Relaxed crystal structures

TiW3N4 (Pm-3m), relaxed in r2SCAN:
{"group": "Pm-3m", "cell": {"a": 4.305}, "sites": [["Ti", "1a", 0, 0, 0], ["W", "3c", 0, 0.5, 0.5], ["N", "1b", 0.5, 0.5, 0.5], ["N", "3d", 0.5, 0, 0]]}

TiWB2 (Amm2), relaxed in r2SCAN:
{"group": "Amm2", "cell": {"a": 3.072, "b": 3.171, "c": 8.407}, "sites": [["Ti", "2a", 0, 0, 0], ["W", "2b", 0.5, 0, 0.2929], ["B", "2a", 0, 0, 0.707], ["B", "2b", 0.5, 0, 0.5861]]}

TiW2Si6 (C222), relaxed in r2SCAN:
{"group": "C222", "cell": {"a": 4.678, "b": 8.051, "c": 6.455}, "sites": [["Ti", "2a", 0, 0, 0], ["W", "4k", 0.25, 0.25, 0.6675], ["Si", "4g", 0, 0.3437, 0], ["Si", "8l", 0.2432, 0.4184, 0.3308]]}

TiW2Ge6 (C222), relaxed in r2SCAN:
{"group": "C222", "cell": {"a": 4.9, "b": 8.427, "c": 6.65}, "sites": [["Ti", "2a", 0, 0, 0], ["W", "4k", 0.25, 0.25, 0.6693], ["Ge", "4g", 0, 0.3398, 0], ["Ge", "8l", 0.2495, 0.4161, 0.3325]]}

TiWZn (P4/nmm), relaxed in r2SCAN:
{"group": "P4/nmm", "origin": 2, "cell": {"a": 3.138, "c": 9.548}, "sites": [["Ti", "2c", 0.25, 0.25, 0.2542], ["W", "2c", 0.25, 0.25, 0.5808], ["Zn", "2c", 0.25, 0.25, 0.928]]}

TiWB3 (Cmcm), relaxed in r2SCAN:
{"group": "Cmcm", "cell": {"a": 3.191, "b": 18.928, "c": 3.055}, "sites": [["Ti", "4c", 0, 0.0701, 0.25], ["W", "4c", 0, 0.7959, 0.25], ["B", "4c", 0, 0.3849, 0.25], ["B", "4c", 0, 0.4773, 0.25], ["B", "4c", 0, 0.6649, 0.25]]}

TiWRe (Cmcm), relaxed in r2SCAN:
{"group": "Cmcm", "cell": {"a": 3.124, "b": 13.463, "c": 4.382}, "sites": [["Ti", "4c", 0, 0.0798, 0.25], ["W", "4c", 0, 0.7548, 0.25], ["Re", "4c", 0, 0.4144, 0.25]]}

TiWRe (P4mm), relaxed in r2SCAN:
{"group": "P4mm", "cell": {"a": 3.125, "c": 9.409}, "sites": [["Ti", "1a", 0, 0, 0], ["Re", "1b", 0.5, 0.5, 0.1627], ["Ti", "1a", 0, 0, 0.3237], ["Re", "1b", 0.5, 0.5, 0.4949], ["W", "1a", 0, 0, 0.6575], ["W", "1b", 0.5, 0.5, 0.8265]]}

TiWTc (Cmcm), relaxed in r2SCAN:
{"group": "Cmcm", "cell": {"a": 3.114, "b": 13.465, "c": 4.361}, "sites": [["Ti", "4c", 0, 0.0795, 0.25], ["W", "4c", 0, 0.7552, 0.25], ["Tc", "4c", 0, 0.4145, 0.25]]}
